Relaxed structures from a DFT study of CHCHCHC adsorbed on Al/Ir-terminated IrAl(110)

They can include metastable forms and reference structures, such as a clean host or a free molecule. Learned potentials proposed many of the starting structures, and made any amorphous part.

A slab (Al32C4H3Ir32), relaxed in rev-vdW-DF2 with the first 32 atoms held:
71
Lattice="10.4141 0 0 -3.4714 9.8185 0 0 0 22.5" pbc="T T F"
Ir 0.868 1.227 6
Al 3.471 1.227 6
Ir 6.075 1.227 6
Al 8.678 1.227 6
Al 0 3.682 6
Ir 2.603 3.682 6
Al 5.207 3.682 6
Ir 7.81 3.682 6
Ir -0.868 6.136 6
Al 1.736 6.136 6
Ir 4.339 6.136 6
Al 6.943 6.136 6
Al -1.736 8.591 6
Ir 0.868 8.591 6
Al 3.471 8.591 6
Ir 6.075 8.591 6
Al 0 0 8.126
Ir 2.603 0 8.126
Al 5.207 0 8.126
Ir 7.81 0 8.126
Ir -0.868 2.455 8.126
Al 1.736 2.455 8.126
Ir 4.339 2.455 8.126
Al 6.943 2.455 8.126
Al -1.736 4.909 8.126
Ir 0.868 4.909 8.126
Al 3.471 4.909 8.126
Ir 6.075 4.909 8.126
Ir -2.603 7.364 8.126
Al 0 7.364 8.126
Ir 2.603 7.364 8.126
Al 5.207 7.364 8.126
Al 3.458 1.22 10.232
Ir 6.082 1.222 10.215
Ir 0.858 1.252 10.205
Ir 2.591 3.695 10.198
Ir 7.798 3.678 10.229
Ir -0.868 6.13 10.203
Ir 4.367 6.119 10.223
Ir 0.88 8.588 10.199
Ir 6.055 8.59 10.214
Al 8.686 1.219 10.262
Al -0.004 3.696 10.272
Al 5.179 3.693 10.298
Al 1.745 6.141 10.269
Al 6.95 6.139 10.273
Al -1.727 8.603 10.265
Al 3.475 8.59 10.288
Ir 2.643 0.019 12.273
Ir 4.22 2.396 12.261
Ir 9.541 2.372 12.331
Ir 0.869 4.917 12.285
Ir -2.561 7.37 12.255
Ir 2.612 7.368 12.284
Ir 7.924 0.074 12.383
Al 6.695 2.53 12.38
Ir 6.08 5.004 12.379
Al 3.478 4.894 12.508
Al 0.013 7.385 12.513
Al 5.201 7.424 12.518
Al -3.362 9.771 12.498
Al 1.776 9.804 12.524
Al 1.678 2.447 12.582
Al -1.704 4.853 12.564
C 8.134 1.722 13.652
C 7 4.809 14.268
C 7.336 2.329 14.595
H 7.066 5.764 14.803
C 7.387 3.739 15.021
H 6.633 1.696 15.161
H 7.654 3.911 16.073

A slab (Al32C4H3Ir32), relaxed in rev-vdW-DF2 with the first 32 atoms held:
71
Lattice="10.4141 0 0 -3.4714 9.8185 0 0 0 22.5" pbc="T T F"
Ir 0.868 1.227 6
Al 3.471 1.227 6
Ir 6.075 1.227 6
Al 8.678 1.227 6
Al 0 3.682 6
Ir 2.603 3.682 6
Al 5.207 3.682 6
Ir 7.81 3.682 6
Ir -0.868 6.136 6
Al 1.736 6.136 6
Ir 4.339 6.136 6
Al 6.943 6.136 6
Al -1.736 8.591 6
Ir 0.868 8.591 6
Al 3.471 8.591 6
Ir 6.075 8.591 6
Al 0 0 8.126
Ir 2.603 0 8.126
Al 5.207 0 8.126
Ir 7.81 0 8.126
Ir -0.868 2.455 8.126
Al 1.736 2.455 8.126
Ir 4.339 2.455 8.126
Al 6.943 2.455 8.126
Al -1.736 4.909 8.126
Ir 0.868 4.909 8.126
Al 3.471 4.909 8.126
Ir 6.075 4.909 8.126
Ir -2.603 7.364 8.126
Al 0 7.364 8.126
Ir 2.603 7.364 8.126
Al 5.207 7.364 8.126
Ir 6.065 1.211 10.193
Ir 0.821 1.26 10.231
Ir 2.602 3.679 10.203
Ir 7.773 3.708 10.192
Ir 4.402 6.092 10.247
Ir -0.857 6.151 10.193
Ir 0.868 8.591 10.201
Ir 6.077 8.593 10.203
Al 3.448 1.217 10.255
Al 8.661 1.237 10.288
Al -0.015 3.695 10.287
Al 5.208 3.653 10.304
Al 1.759 6.145 10.256
Al 6.97 6.145 10.304
Al -1.734 8.616 10.255
Al 3.471 8.566 10.256
Ir 2.578 0.018 12.277
Ir 4.269 2.396 12.278
Ir 9.443 2.528 12.317
Ir 0.921 4.949 12.267
Ir 2.645 7.335 12.275
Ir -2.572 7.449 12.278
Ir 4.318 9.755 12.267
Ir 6.202 4.818 12.446
Al 10.385 0.069 12.525
Al 6.803 2.244 12.47
Al 1.661 2.458 12.525
Al 3.506 4.882 12.473
Al -1.584 5.111 12.473
Al 5.244 7.34 12.474
Al 0.051 7.418 12.556
Al 1.701 9.752 12.556
C 7.878 3.633 13.506
C 5.762 5.113 14.424
H 4.927 5.698 14.833
C 7.692 3.756 14.888
C 6.6 4.518 15.351
H 8.381 3.268 15.585
H 6.423 4.636 16.424

A slab (Al32C4H3Ir32), relaxed in rev-vdW-DF2 with the first 32 atoms held:
71
Lattice="10.4141 0 0 -3.4714 9.8185 0 0 0 22.5" pbc="T T F"
Ir 0.868 1.227 6
Al 3.471 1.227 6
Ir 6.075 1.227 6
Al 8.678 1.227 6
Al 0 3.682 6
Ir 2.603 3.682 6
Al 5.207 3.682 6
Ir 7.81 3.682 6
Ir -0.868 6.136 6
Al 1.736 6.136 6
Ir 4.339 6.136 6
Al 6.943 6.136 6
Al -1.736 8.591 6
Ir 0.868 8.591 6
Al 3.471 8.591 6
Ir 6.075 8.591 6
Al 0 0 8.126
Ir 2.603 0 8.126
Al 5.207 0 8.126
Ir 7.81 0 8.126
Ir -0.868 2.455 8.126
Al 1.736 2.455 8.126
Ir 4.339 2.455 8.126
Al 6.943 2.455 8.126
Al -1.736 4.909 8.126
Ir 0.868 4.909 8.126
Al 3.471 4.909 8.126
Ir 6.075 4.909 8.126
Ir -2.603 7.364 8.126
Al 0 7.364 8.126
Ir 2.603 7.364 8.126
Al 5.207 7.364 8.126
Ir 0.894 1.221 10.24
Ir 6.06 1.244 10.229
Al 8.684 1.222 10.229
Ir 7.806 3.695 10.182
Ir -0.879 6.141 10.19
Al 1.741 6.132 10.237
Ir 4.345 6.126 10.198
Ir 0.85 8.593 10.215
Ir 6.083 8.585 10.189
Al 3.48 1.223 10.283
Ir 2.643 3.636 10.277
Al -0.003 3.689 10.275
Al 5.208 3.692 10.278
Al 6.943 6.137 10.267
Al -1.74 8.584 10.277
Al 3.469 8.582 10.274
Ir 9.463 2.428 12.253
Ir 6.086 4.916 12.283
Ir 0.86 4.997 12.258
Ir 2.612 7.315 12.267
Ir 7.8 7.351 12.281
Ir -0.741 9.766 12.343
Ir 4.388 9.814 12.251
Al 6.96 2.48 12.42
Ir 4.385 2.384 12.466
Al -1.724 4.91 12.522
Al 3.476 4.885 12.515
Al 5.201 7.359 12.521
Al -3.446 9.813 12.463
Al 1.49 2.627 12.552
Al 0.008 7.359 12.557
Al 1.856 9.709 12.567
C 2.759 1.663 13.594
C 5.315 1.587 14.181
C 3.113 0.776 14.629
H 6.329 1.767 14.572
C 4.501 0.814 14.994
H 2.366 0.318 15.283
H 4.876 0.321 15.895

A slab (Al32C4H3Ir32), relaxed in rev-vdW-DF2 with the first 32 atoms held:
71
Lattice="10.4141 0 0 -3.4714 9.8185 0 0 0 22.5" pbc="T T F"
Ir 0.868 1.227 6
Al 3.471 1.227 6
Ir 6.075 1.227 6
Al 8.678 1.227 6
Al 0 3.682 6
Ir 2.603 3.682 6
Al 5.207 3.682 6
Ir 7.81 3.682 6
Ir -0.868 6.136 6
Al 1.736 6.136 6
Ir 4.339 6.136 6
Al 6.943 6.136 6
Al -1.736 8.591 6
Ir 0.868 8.591 6
Al 3.471 8.591 6
Ir 6.075 8.591 6
Al 0 0 8.126
Ir 2.603 0 8.126
Al 5.207 0 8.126
Ir 7.81 0 8.126
Ir -0.868 2.455 8.126
Al 1.736 2.455 8.126
Ir 4.339 2.455 8.126
Al 6.943 2.455 8.126
Al -1.736 4.909 8.126
Ir 0.868 4.909 8.126
Al 3.471 4.909 8.126
Ir 6.075 4.909 8.126
Ir -2.603 7.364 8.126
Al 0 7.364 8.126
Ir 2.603 7.364 8.126
Al 5.207 7.364 8.126
Ir 0.899 1.215 10.222
Al 8.682 1.224 10.248
Ir 6.042 1.252 10.245
Ir 7.808 3.679 10.194
Ir -0.868 6.137 10.197
Ir 4.348 6.119 10.208
Ir 0.845 8.59 10.214
Ir 6.086 8.587 10.198
Al 3.485 1.225 10.261
Al -0.005 3.687 10.27
Ir 2.637 3.65 10.252
Al 5.209 3.686 10.28
Al 1.745 6.139 10.25
Al 6.959 6.148 10.254
Al -1.738 8.576 10.258
Al 3.475 8.586 10.275
Ir 6.14 4.928 12.242
Ir 2.73 0.045 12.342
Ir 9.521 2.424 12.262
Ir 0.884 4.953 12.259
Ir 2.628 7.324 12.276
Ir -2.577 7.374 12.281
Ir 4.397 9.815 12.268
Al 0.045 0.001 12.504
Ir 4.449 2.438 12.524
Al 7.003 2.429 12.54
Al 1.582 2.551 12.491
Al -1.691 4.903 12.513
Al 0.026 7.381 12.541
Al 5.221 7.37 12.501
Al 1.868 9.745 12.511
Al 3.45 4.908 12.587
C 2.948 1.453 13.695
C 4.359 3.549 14.302
H 5.123 4.266 14.627
C 2.624 2.041 14.907
C 3.436 3.151 15.253
H 1.845 1.632 15.556
H 3.365 3.634 16.232
